Relaxed structures from a DFT study of atomic Cl adsorbed on bare ZrN(100)

They can include metastable forms and reference structures, such as a clean host or a free molecule. Learned potentials proposed many of the starting structures, and made any amorphous part.

A slab (1 Cl, 52 N and 52 Zr atoms), relaxed in r2SCAN+rVV10 with the first 52 atoms held:
105
Lattice="11.6696 0 0 0 11.6696 0 0 0 24" pbc="T T F"
N 0 0 5
Zr 2.244 0.449 5
N 4.488 0.898 5
Zr 6.732 1.347 5
N 8.977 1.795 5
Zr 11.221 2.244 5
N 1.795 2.693 5
Zr 4.04 3.142 5
N 6.284 3.591 5
Zr 8.528 4.04 5
N 10.772 4.488 5
Zr 1.347 4.937 5
N 3.591 5.386 5
Zr 5.835 5.835 5
N 8.079 6.284 5
Zr 10.323 6.732 5
N 0.898 7.181 5
Zr 3.142 7.63 5
N 5.386 8.079 5
Zr 7.63 8.528 5
N 9.874 8.977 5
Zr 0.449 9.425 5
N 2.693 9.874 5
Zr 4.937 10.323 5
N 7.181 10.772 5
Zr 9.425 11.221 5
Zr 0 0 7.289
N 2.244 0.449 7.289
Zr 4.488 0.898 7.289
N 6.732 1.347 7.289
Zr 8.977 1.795 7.289
N 11.221 2.244 7.289
Zr 1.795 2.693 7.289
N 4.04 3.142 7.289
Zr 6.284 3.591 7.289
N 8.528 4.04 7.289
Zr 10.772 4.488 7.289
N 1.347 4.937 7.289
Zr 3.591 5.386 7.289
N 5.835 5.835 7.289
Zr 8.079 6.284 7.289
N 10.323 6.732 7.289
Zr 0.898 7.181 7.289
N 3.142 7.63 7.289
Zr 5.386 8.079 7.289
N 7.63 8.528 7.289
Zr 9.874 8.977 7.289
N 0.449 9.425 7.289
Zr 2.693 9.874 7.289
N 4.937 10.323 7.289
Zr 7.181 10.772 7.289
N 9.425 11.221 7.289
Zr 2.225 0.445 9.576
N 4.479 0.896 9.615
Zr 6.735 1.346 9.581
N 8.98 1.793 9.62
Zr 11.225 2.225 9.576
N 1.793 2.69 9.62
Zr 4.04 3.141 9.583
N 6.285 3.59 9.609
Zr 8.529 4.04 9.583
N 10.774 4.479 9.615
Zr 1.346 4.935 9.581
N 3.59 5.385 9.609
Zr 5.835 5.835 9.582
N 8.08 6.285 9.608
Zr 10.323 6.735 9.581
N 0.896 7.19 9.615
Zr 3.141 7.63 9.583
N 5.385 8.08 9.609
Zr 7.63 8.529 9.583
N 9.877 8.98 9.62
Zr 0.445 9.445 9.576
N 2.69 9.877 9.62
Zr 4.935 10.323 9.581
N 7.191 10.773 9.615
Zr 9.445 11.225 9.576
N 0 0 9.654
Zr 4.496 0.899 11.774
Zr 8.976 1.795 11.783
Zr 1.795 2.694 11.784
Zr 6.284 3.589 11.775
Zr 10.771 4.496 11.774
Zr 3.589 5.386 11.775
Zr 8.08 6.284 11.775
Zr 0.899 7.174 11.774
Zr 5.386 8.08 11.775
Zr 9.875 8.976 11.783
Zr 2.694 9.874 11.784
Zr 7.174 10.771 11.774
N 2.252 0.451 11.861
N 6.736 1.346 11.918
N 11.219 2.251 11.862
N 4.04 3.14 11.915
N 8.53 4.04 11.915
N 1.346 4.934 11.918
N 5.835 5.835 11.915
N 10.324 6.736 11.918
N 3.14 7.63 11.915
N 7.63 8.53 11.915
N 0.451 9.418 11.862
N 4.934 10.324 11.918
N 9.419 11.219 11.862
Zr 0 0 11.985
Cl 0.005 0.001 14.482

A slab (1 Cl, 52 N and 52 Zr atoms), relaxed in rev-vdW-DF2 with the first 52 atoms held:
105
Lattice="11.6754 0 0 0 11.6754 0 0 0 24.012" pbc="T T F"
N 0 0 5.003
Zr 2.245 0.449 5.003
N 4.49 0.898 5.003
Zr 6.735 1.348 5.003
N 8.982 1.796 5.003
Zr 11.227 2.245 5.003
N 1.796 2.694 5.003
Zr 4.042 3.144 5.003
N 6.287 3.593 5.003
Zr 8.532 4.042 5.003
N 10.777 4.49 5.003
Zr 1.348 4.939 5.003
N 3.593 5.389 5.003
Zr 5.838 5.838 5.003
N 8.083 6.287 5.003
Zr 10.328 6.735 5.003
N 0.898 7.185 5.003
Zr 3.144 7.634 5.003
N 5.389 8.083 5.003
Zr 7.634 8.532 5.003
N 9.879 8.982 5.003
Zr 0.449 9.43 5.003
N 2.694 9.879 5.003
Zr 4.939 10.328 5.003
N 7.185 10.777 5.003
Zr 9.43 11.227 5.003
Zr 0 0 7.293
N 2.245 0.449 7.293
Zr 4.49 0.898 7.293
N 6.735 1.348 7.293
Zr 8.982 1.796 7.293
N 11.227 2.245 7.293
Zr 1.796 2.694 7.293
N 4.042 3.144 7.293
Zr 6.287 3.593 7.293
N 8.532 4.042 7.293
Zr 10.777 4.49 7.293
N 1.348 4.939 7.293
Zr 3.593 5.389 7.293
N 5.838 5.838 7.293
Zr 8.083 6.287 7.293
N 10.328 6.735 7.293
Zr 0.898 7.185 7.293
N 3.144 7.634 7.293
Zr 5.389 8.083 7.293
N 7.634 8.532 7.293
Zr 9.879 8.982 7.293
N 0.449 9.43 7.293
Zr 2.694 9.879 7.293
N 4.939 10.328 7.293
Zr 7.185 10.777 7.293
N 9.43 11.227 7.293
N -0.001 0.001 9.614
Zr 2.245 0.45 9.585
N 4.492 0.901 9.623
Zr 6.732 1.367 9.58
N 8.979 1.798 9.623
Zr 11.224 2.245 9.583
N 1.804 2.696 9.62
Zr 4.061 3.147 9.58
Zr 8.513 4.038 9.58
N 10.77 4.489 9.62
Zr 1.35 4.939 9.583
N 3.595 5.387 9.623
Zr 5.842 5.819 9.58
N 8.081 6.284 9.623
Zr 10.328 6.735 9.585
N 0.899 7.184 9.614
Zr 3.145 7.634 9.585
N 5.39 8.075 9.62
Zr 7.634 8.53 9.583
N 9.878 8.98 9.614
Zr 0.449 9.43 9.584
N 2.695 9.88 9.614
Zr 4.94 10.331 9.583
N 7.184 10.785 9.62
Zr 9.429 11.226 9.585
N 6.287 3.593 9.651
Zr -0.001 0.001 11.782
Zr 4.492 0.9 11.788
Zr 8.98 1.798 11.788
Zr 1.791 2.694 11.78
Zr 10.783 4.491 11.78
Zr 3.594 5.387 11.788
Zr 8.082 6.285 11.788
Zr 0.899 7.184 11.782
Zr 5.388 8.088 11.78
Zr 9.878 8.98 11.782
Zr 2.696 9.88 11.782
Zr 7.186 10.772 11.78
N 2.245 0.451 11.915
N 6.738 1.338 11.869
N 11.224 2.246 11.918
N 4.032 3.141 11.869
N 8.541 4.044 11.869
N 1.35 4.939 11.918
N 5.835 5.847 11.869
N 10.329 6.734 11.915
N 3.145 7.635 11.915
N 7.633 8.529 11.918
N 0.449 9.43 11.915
N 4.94 10.331 11.918
N 9.429 11.225 11.915
Zr 6.287 3.592 11.986
Cl 6.286 3.593 14.482

A slab (1 Cl, 52 N and 52 Zr atoms), relaxed in vdW-DF2 with the first 52 atoms held:
105
Lattice="11.9497 0 0 0 11.9497 0 0 0 24.576" pbc="T T F"
N 0 0 5.12
Zr 2.298 0.46 5.12
N 4.596 0.92 5.12
Zr 6.894 1.379 5.12
N 9.192 1.838 5.12
Zr 11.49 2.298 5.12
N 1.838 2.758 5.12
Zr 4.137 3.217 5.12
N 6.435 3.677 5.12
Zr 8.733 4.137 5.12
N 11.03 4.596 5.12
Zr 1.379 5.056 5.12
N 3.677 5.515 5.12
Zr 5.975 5.975 5.12
N 8.273 6.435 5.12
Zr 10.571 6.894 5.12
N 0.92 7.353 5.12
Zr 3.217 7.813 5.12
N 5.515 8.273 5.12
Zr 7.813 8.733 5.12
N 10.111 9.192 5.12
Zr 0.46 9.651 5.12
N 2.758 10.111 5.12
Zr 5.056 10.571 5.12
N 7.353 11.03 5.12
Zr 9.651 11.49 5.12
Zr 0 0 7.464
N 2.298 0.46 7.464
Zr 4.596 0.92 7.464
N 6.894 1.379 7.464
Zr 9.192 1.838 7.464
N 11.49 2.298 7.464
Zr 1.838 2.758 7.464
N 4.137 3.217 7.464
Zr 6.435 3.677 7.464
N 8.733 4.137 7.464
Zr 11.03 4.596 7.464
N 1.379 5.056 7.464
Zr 3.677 5.515 7.464
N 5.975 5.975 7.464
Zr 8.273 6.435 7.464
N 10.571 6.894 7.464
Zr 0.92 7.353 7.464
N 3.217 7.813 7.464
Zr 5.515 8.273 7.464
N 7.813 8.733 7.464
Zr 10.111 9.192 7.464
N 0.46 9.651 7.464
Zr 2.758 10.111 7.464
N 5.056 10.571 7.464
Zr 7.353 11.03 7.464
N 9.651 11.49 7.464
Zr 2.297 0.461 9.815
Zr 6.889 1.404 9.811
Zr 11.487 2.299 9.813
Zr 4.161 3.222 9.811
Zr 8.708 4.132 9.811
Zr 1.382 5.055 9.813
Zr 5.98 5.95 9.811
Zr 10.572 6.893 9.815
Zr 3.219 7.814 9.815
Zr 7.813 8.73 9.813
Zr 0.46 9.652 9.813
Zr 5.056 10.574 9.813
Zr 9.65 11.489 9.815
N 11.948 0.001 9.857
N 4.598 0.922 9.866
N 9.189 1.841 9.866
N 1.849 2.759 9.866
N 6.434 3.677 9.895
N 11.02 4.594 9.866
N 3.68 5.513 9.866
N 8.271 6.432 9.866
N 0.921 7.353 9.857
N 5.517 8.263 9.866
N 10.11 9.191 9.857
N 2.759 10.113 9.857
N 7.352 11.041 9.866
Zr 0 0.002 12.074
Zr 4.596 0.917 12.076
N 6.896 1.376 12.135
Zr 9.194 1.838 12.076
Zr 1.829 2.756 12.072
N 4.134 3.216 12.135
N 8.735 4.138 12.135
Zr 11.04 4.597 12.072
Zr 3.675 5.516 12.076
N 5.973 5.978 12.135
Zr 8.273 6.437 12.076
Zr 0.919 7.352 12.074
Zr 5.514 8.283 12.072
Zr 10.11 9.192 12.074
Zr 2.759 10.111 12.074
Zr 7.355 11.021 12.072
N 2.297 0.461 12.184
N 11.488 2.298 12.188
N 1.381 5.056 12.188
N 10.572 6.893 12.184
N 3.219 7.814 12.184
N 7.813 8.73 12.188
N 0.46 9.652 12.182
N 5.056 10.573 12.188
N 9.65 11.489 12.184
Zr 6.434 3.677 12.309
Cl 6.434 3.677 14.837

A slab (1 Cl, 52 N and 52 Zr atoms), relaxed in RPBE with the first 52 atoms held:
105
Lattice="11.7758 0 0 0 11.7758 0 0 0 24.2184" pbc="T T F"
N 0 0 5.045
Zr 2.264 0.453 5.045
N 4.529 0.906 5.045
Zr 6.793 1.359 5.045
N 9.059 1.811 5.045
Zr 11.323 2.264 5.045
N 1.811 2.717 5.045
Zr 4.077 3.171 5.045
N 6.341 3.624 5.045
Zr 8.606 4.077 5.045
N 10.87 4.529 5.045
Zr 1.359 4.982 5.045
N 3.624 5.435 5.045
Zr 5.888 5.888 5.045
N 8.152 6.341 5.045
Zr 10.417 6.793 5.045
N 0.906 7.246 5.045
Zr 3.171 7.699 5.045
N 5.435 8.152 5.045
Zr 7.699 8.606 5.045
N 9.964 9.059 5.045
Zr 0.453 9.511 5.045
N 2.717 9.964 5.045
Zr 4.982 10.417 5.045
N 7.246 10.87 5.045
Zr 9.511 11.323 5.045
Zr 0 0 7.355
N 2.264 0.453 7.355
Zr 4.529 0.906 7.355
N 6.793 1.359 7.355
Zr 9.059 1.811 7.355
N 11.323 2.264 7.355
Zr 1.811 2.717 7.355
N 4.077 3.171 7.355
Zr 6.341 3.624 7.355
N 8.606 4.077 7.355
Zr 10.87 4.529 7.355
N 1.359 4.982 7.355
Zr 3.624 5.435 7.355
N 5.888 5.888 7.355
Zr 8.152 6.341 7.355
N 10.417 6.793 7.355
Zr 0.906 7.246 7.355
N 3.171 7.699 7.355
Zr 5.435 8.152 7.355
N 7.699 8.606 7.355
Zr 9.964 9.059 7.355
N 0.453 9.511 7.355
Zr 2.717 9.964 7.355
N 4.982 10.417 7.355
Zr 7.246 10.87 7.355
N 9.511 11.323 7.355
N -0.001 0.001 9.692
Zr 2.265 0.455 9.67
N 4.532 0.909 9.702
Zr 6.789 1.381 9.668
N 9.055 1.814 9.702
Zr 11.319 2.265 9.669
N 1.82 2.719 9.697
Zr 4.098 3.175 9.668
N 6.341 3.623 9.74
Zr 8.583 4.072 9.668
N 10.862 4.528 9.697
Zr 1.362 4.982 9.668
N 3.627 5.433 9.702
Zr 5.892 5.866 9.668
N 8.15 6.337 9.702
Zr 10.417 6.792 9.67
N 0.907 7.246 9.692
Zr 3.172 7.7 9.67
N 5.437 8.144 9.697
Zr 7.699 8.602 9.669
N 9.963 9.057 9.692
Zr 0.453 9.511 9.669
N 2.719 9.965 9.692
Zr 4.982 10.421 9.668
N 7.245 10.878 9.697
Zr 9.509 11.323 9.67
Zr 0 0.001 11.871
Zr 4.529 0.905 11.878
Zr 9.06 1.811 11.878
Zr 1.805 2.717 11.869
Zr 10.877 4.53 11.869
Zr 3.622 5.435 11.878
Zr 8.153 6.342 11.878
Zr 0.906 7.245 11.871
Zr 5.434 8.159 11.869
Zr 9.963 9.058 11.871
Zr 2.719 9.964 11.871
Zr 7.247 10.863 11.869
N 2.263 0.454 12.029
N 6.796 1.349 11.979
N 11.32 2.265 12.031
N 4.066 3.168 11.979
N 8.616 4.079 11.979
N 1.362 4.982 12.031
N 5.885 5.898 11.979
N 10.419 6.792 12.028
N 3.172 7.701 12.029
N 7.699 8.603 12.031
N 0.453 9.511 12.03
N 4.982 10.42 12.031
N 9.51 11.321 12.029
Zr 6.341 3.623 12.098
Cl 6.34 3.624 14.631

A slab (52 N and 52 Zr atoms), relaxed in rev-vdW-DF2 with the first 52 atoms held:
104
Lattice="11.6754 0 0 0 11.6754 0 0 0 24.012" pbc="T T F"
N 0 0 5.003
Zr 2.245 0.449 5.003
N 4.49 0.898 5.003
Zr 6.735 1.348 5.003
N 8.982 1.796 5.003
Zr 11.227 2.245 5.003
N 1.796 2.694 5.003
Zr 4.042 3.144 5.003
N 6.287 3.593 5.003
Zr 8.532 4.042 5.003
N 10.777 4.49 5.003
Zr 1.348 4.939 5.003
N 3.593 5.389 5.003
Zr 5.838 5.838 5.003
N 8.083 6.287 5.003
Zr 10.328 6.735 5.003
N 0.898 7.185 5.003
Zr 3.144 7.634 5.003
N 5.389 8.083 5.003
Zr 7.634 8.532 5.003
N 9.879 8.982 5.003
Zr 0.449 9.43 5.003
N 2.694 9.879 5.003
Zr 4.939 10.328 5.003
N 7.185 10.777 5.003
Zr 9.43 11.227 5.003
Zr 0 0 7.293
N 2.245 0.449 7.293
Zr 4.49 0.898 7.293
N 6.735 1.348 7.293
Zr 8.982 1.796 7.293
N 11.227 2.245 7.293
Zr 1.796 2.694 7.293
N 4.042 3.144 7.293
Zr 6.287 3.593 7.293
N 8.532 4.042 7.293
Zr 10.777 4.49 7.293
N 1.348 4.939 7.293
Zr 3.593 5.389 7.293
N 5.838 5.838 7.293
Zr 8.083 6.287 7.293
N 10.328 6.735 7.293
Zr 0.898 7.185 7.293
N 3.144 7.634 7.293
Zr 5.389 8.083 7.293
N 7.634 8.532 7.293
Zr 9.879 8.982 7.293
N 0.449 9.43 7.293
Zr 2.694 9.879 7.293
N 4.939 10.328 7.293
Zr 7.185 10.777 7.293
N 9.43 11.227 7.293
N 0 0 9.614
Zr 2.245 0.449 9.583
N 4.49 0.898 9.614
Zr 6.736 1.347 9.583
N 8.981 1.796 9.614
Zr 11.226 2.245 9.583
N 1.796 2.694 9.614
Zr 4.042 3.143 9.583
N 6.287 3.592 9.614
Zr 8.532 4.042 9.583
N 10.777 4.49 9.614
Zr 1.347 4.94 9.583
N 3.593 5.389 9.614
Zr 5.838 5.838 9.583
N 8.083 6.287 9.614
Zr 10.328 6.736 9.583
N 0.898 7.185 9.614
Zr 3.143 7.634 9.583
N 5.389 8.083 9.614
Zr 7.634 8.532 9.583
N 9.879 8.981 9.614
Zr 0.449 9.43 9.583
N 2.694 9.879 9.614
Zr 4.94 10.329 9.583
N 7.185 10.777 9.614
Zr 9.43 11.226 9.583
Zr 0 0 11.781
Zr 4.49 0.898 11.781
Zr 8.981 1.796 11.781
Zr 1.796 2.694 11.781
Zr 6.287 3.593 11.781
Zr 10.777 4.49 11.781
Zr 3.593 5.389 11.781
Zr 8.083 6.287 11.781
Zr 0.898 7.185 11.781
Zr 5.389 8.083 11.782
Zr 9.879 8.981 11.781
Zr 2.694 9.879 11.781
Zr 7.185 10.777 11.781
N 2.245 0.449 11.918
N 6.736 1.347 11.918
N 11.226 2.245 11.918
N 4.041 3.143 11.918
N 8.532 4.042 11.918
N 1.347 4.939 11.918
N 5.838 5.838 11.918
N 10.329 6.736 11.918
N 3.143 7.634 11.918
N 7.634 8.532 11.918
N 0.449 9.43 11.918
N 4.939 10.328 11.918
N 9.43 11.226 11.918

A slab (52 N and 52 Zr atoms), relaxed in vdW-DF2 with the first 52 atoms held:
104
Lattice="11.9497 0 0 0 11.9497 0 0 0 24.576" pbc="T T F"
N 0 0 5.12
Zr 2.298 0.46 5.12
N 4.596 0.92 5.12
Zr 6.894 1.379 5.12
N 9.192 1.838 5.12
Zr 11.49 2.298 5.12
N 1.838 2.758 5.12
Zr 4.137 3.217 5.12
N 6.435 3.677 5.12
Zr 8.733 4.137 5.12
N 11.03 4.596 5.12
Zr 1.379 5.056 5.12
N 3.677 5.515 5.12
Zr 5.975 5.975 5.12
N 8.273 6.435 5.12
Zr 10.571 6.894 5.12
N 0.92 7.353 5.12
Zr 3.217 7.813 5.12
N 5.515 8.273 5.12
Zr 7.813 8.733 5.12
N 10.111 9.192 5.12
Zr 0.46 9.651 5.12
N 2.758 10.111 5.12
Zr 5.056 10.571 5.12
N 7.353 11.03 5.12
Zr 9.651 11.49 5.12
Zr 0 0 7.464
N 2.298 0.46 7.464
Zr 4.596 0.92 7.464
N 6.894 1.379 7.464
Zr 9.192 1.838 7.464
N 11.49 2.298 7.464
Zr 1.838 2.758 7.464
N 4.137 3.217 7.464
Zr 6.435 3.677 7.464
N 8.733 4.137 7.464
Zr 11.03 4.596 7.464
N 1.379 5.056 7.464
Zr 3.677 5.515 7.464
N 5.975 5.975 7.464
Zr 8.273 6.435 7.464
N 10.571 6.894 7.464
Zr 0.92 7.353 7.464
N 3.217 7.813 7.464
Zr 5.515 8.273 7.464
N 7.813 8.733 7.464
Zr 10.111 9.192 7.464
N 0.46 9.651 7.464
Zr 2.758 10.111 7.464
N 5.056 10.571 7.464
Zr 7.353 11.03 7.464
N 9.651 11.49 7.464
Zr 2.298 0.46 9.813
Zr 6.894 1.379 9.813
Zr 11.49 2.298 9.813
Zr 4.137 3.217 9.813
Zr 8.733 4.136 9.813
Zr 1.379 5.056 9.813
Zr 5.975 5.975 9.813
Zr 10.571 6.894 9.813
Zr 3.217 7.813 9.813
Zr 7.813 8.733 9.813
Zr 0.46 9.652 9.813
Zr 5.056 10.571 9.813
Zr 9.652 11.49 9.813
N 0 0 9.861
N 4.596 0.919 9.861
N 9.192 1.838 9.861
N 1.839 2.758 9.861
N 6.434 3.677 9.861
N 11.03 4.596 9.861
N 3.677 5.515 9.861
N 8.273 6.434 9.861
N 0.919 7.354 9.861
N 5.515 8.273 9.861
N 10.111 9.192 9.861
N 2.758 10.111 9.861
N 7.354 11.031 9.861
Zr 0 0 12.077
Zr 4.596 0.919 12.077
Zr 9.192 1.838 12.077
Zr 1.838 2.758 12.077
Zr 6.434 3.677 12.077
Zr 11.031 4.596 12.077
Zr 3.677 5.515 12.077
Zr 8.273 6.435 12.077
Zr 0.919 7.353 12.077
Zr 5.515 8.273 12.077
Zr 10.111 9.192 12.077
Zr 2.758 10.111 12.077
Zr 7.354 11.03 12.077
N 2.298 0.46 12.185
N 6.894 1.379 12.185
N 11.49 2.298 12.185
N 4.136 3.217 12.185
N 8.732 4.136 12.185
N 1.379 5.056 12.184
N 5.975 5.975 12.185
N 10.571 6.894 12.185
N 3.217 7.813 12.185
N 7.813 8.733 12.185
N 0.46 9.652 12.185
N 5.056 10.571 12.185
N 9.652 11.49 12.184

A slab (52 N and 52 Zr atoms), relaxed in RPBE with the first 52 atoms held:
104
Lattice="11.7758 0 0 0 11.7758 0 0 0 24.2184" pbc="T T F"
N 0 0 5.045
Zr 2.264 0.453 5.045
N 4.529 0.906 5.045
Zr 6.793 1.359 5.045
N 9.059 1.811 5.045
Zr 11.323 2.264 5.045
N 1.811 2.717 5.045
Zr 4.077 3.171 5.045
N 6.341 3.624 5.045
Zr 8.606 4.077 5.045
N 10.87 4.529 5.045
Zr 1.359 4.982 5.045
N 3.624 5.435 5.045
Zr 5.888 5.888 5.045
N 8.152 6.341 5.045
Zr 10.417 6.793 5.045
N 0.906 7.246 5.045
Zr 3.171 7.699 5.045
N 5.435 8.152 5.045
Zr 7.699 8.606 5.045
N 9.964 9.059 5.045
Zr 0.453 9.511 5.045
N 2.717 9.964 5.045
Zr 4.982 10.417 5.045
N 7.246 10.87 5.045
Zr 9.511 11.323 5.045
Zr 0 0 7.355
N 2.264 0.453 7.355
Zr 4.529 0.906 7.355
N 6.793 1.359 7.355
Zr 9.059 1.811 7.355
N 11.323 2.264 7.355
Zr 1.811 2.717 7.355
N 4.077 3.171 7.355
Zr 6.341 3.624 7.355
N 8.606 4.077 7.355
Zr 10.87 4.529 7.355
N 1.359 4.982 7.355
Zr 3.624 5.435 7.355
N 5.888 5.888 7.355
Zr 8.152 6.341 7.355
N 10.417 6.793 7.355
Zr 0.906 7.246 7.355
N 3.171 7.699 7.355
Zr 5.435 8.152 7.355
N 7.699 8.606 7.355
Zr 9.964 9.059 7.355
N 0.453 9.511 7.355
Zr 2.717 9.964 7.355
N 4.982 10.417 7.355
Zr 7.246 10.87 7.355
N 9.511 11.323 7.355
N 0 0 9.693
Zr 2.265 0.453 9.668
N 4.529 0.906 9.693
Zr 6.794 1.359 9.668
N 9.058 1.812 9.693
Zr 11.323 2.264 9.669
N 1.812 2.717 9.693
Zr 4.076 3.171 9.668
N 6.341 3.623 9.693
Zr 8.606 4.076 9.668
N 10.87 4.529 9.693
Zr 1.359 4.982 9.668
N 3.623 5.435 9.693
Zr 5.888 5.888 9.668
N 8.153 6.341 9.693
Zr 10.417 6.794 9.668
N 0.906 7.247 9.693
Zr 3.171 7.7 9.668
N 5.435 8.152 9.693
Zr 7.7 8.606 9.668
N 9.964 9.058 9.693
Zr 0.453 9.511 9.668
N 2.717 9.964 9.693
Zr 4.982 10.417 9.668
N 7.247 10.87 9.693
Zr 9.511 11.323 9.668
Zr 0 0 11.872
Zr 4.529 0.906 11.872
Zr 9.059 1.812 11.872
Zr 1.812 2.717 11.872
Zr 6.341 3.624 11.872
Zr 10.87 4.529 11.872
Zr 3.624 5.435 11.872
Zr 8.152 6.341 11.872
Zr 0.906 7.246 11.872
Zr 5.435 8.152 11.872
Zr 9.964 9.058 11.872
Zr 2.717 9.964 11.872
Zr 7.247 10.87 11.872
N 2.265 0.453 12.034
N 6.794 1.359 12.034
N 11.323 2.265 12.034
N 4.076 3.171 12.034
N 8.605 4.076 12.034
N 1.359 4.982 12.034
N 5.888 5.888 12.034
N 10.417 6.794 12.034
N 3.171 7.7 12.034
N 7.699 8.606 12.034
N 0.453 9.511 12.034
N 4.982 10.417 12.034
N 9.511 11.323 12.034
